Relaxed structures: In0.875Ga0.125P/In0.125Ga0.875P on GaAs(001)

Each layer is strained to the substrate's lattice, and an alloy is one quasirandom cell.

A superlattice of the two layers (Ga23In25P48), relaxed in r2SCAN:
96
Lattice="7.9917 0 0 0 7.9917 0 0 0 34.0763" pbc="T T T"
In 0.025 4.013 0.781
Ga 3.964 4.01 0.825
In 0.029 7.965 0.764
In 3.968 7.967 0.784
P 5.903 3.993 2.182
P 6.002 0.001 2.257
P 2.083 4.008 2.253
P 1.991 7.983 2.329
In 2.01 2.018 3.823
In 5.98 2.015 3.761
In 2.008 5.977 3.82
In 5.979 5.974 3.751
P 4.024 1.999 5.342
P 7.962 2.006 5.323
P 4.016 5.993 5.314
P 7.968 5.983 5.295
In 7.959 4.012 6.847
In 7.957 7.973 6.849
In 4.026 4.013 6.85
In 4.023 7.974 6.85
P 2.003 0.002 8.336
P 1.997 3.996 8.318
P 5.993 4.095 8.427
P 5.98 7.89 8.444
In 2.018 2.011 9.848
In 5.979 2.007 9.846
In 2.014 5.983 9.848
Ga 5.98 5.98 9.853
P 7.892 5.999 11.237
P 0 1.99 11.33
P 4.095 5.912 11.309
P 4.002 2.084 11.4
Ga 4.023 4.016 12.745
In 7.967 4.017 12.797
In 4.022 7.973 12.801
In 7.964 7.968 12.815
P 2.123 4.013 14.146
P 5.868 4.001 14.211
P 2.002 7.99 14.299
P 5.988 0.001 14.366
In 2.045 5.95 15.749
In 2.047 2.055 15.759
In 5.944 2.052 15.815
In 5.94 5.947 15.816
P 0.026 5.868 17.233
P 0.016 2.133 17.262
P 3.979 2.006 17.407
P 3.959 5.991 17.38
In 0.028 7.981 18.612
Ga 0.027 4.019 18.672
Ga 3.972 4.016 18.698
Ga 3.967 7.976 18.692
P 6.001 4.094 19.95
P 5.915 7.896 20.004
P 2.073 0.004 20.106
P 1.994 3.999 20.051
Ga 2.011 2.011 21.399
In 5.986 2.013 21.374
Ga 2.009 5.987 21.392
Ga 5.983 5.984 21.374
P 3.999 5.984 22.716
P 7.99 5.996 22.699
P 0.091 1.997 22.776
P 3.908 2.006 22.793
Ga 0.016 4.01 24.046
Ga 3.983 4.009 24.048
Ga 0.015 7.978 24.049
Ga 3.982 7.977 24.053
P 5.985 3.995 25.336
P 5.997 0.001 25.354
P 2.01 4.009 25.359
P 1.997 7.979 25.377
Ga 2.009 2.009 26.668
Ga 5.985 2.008 26.664
Ga 2.008 5.984 26.664
Ga 5.984 5.983 26.659
P 0.011 5.916 27.928
P 3.998 1.991 28.007
P 0 2.076 27.953
P 3.984 5.997 27.982
Ga 0.016 4.012 29.309
Ga 3.986 4.01 29.3
Ga 3.985 7.973 29.327
In 0.02 7.977 29.382
P 5.99 4.081 30.58
P 2.01 3.996 30.651
P 5.872 7.893 30.72
P 2.128 0.001 30.789
Ga 2.05 2.042 32.041
Ga 5.948 5.941 32.037
Ga 2.04 5.95 32.035
In 5.954 2.036 32.056
P 0.002 5.982 33.275
P 0.112 1.999 33.362
P 3.989 5.869 33.42
P 3.894 2.113 33.508
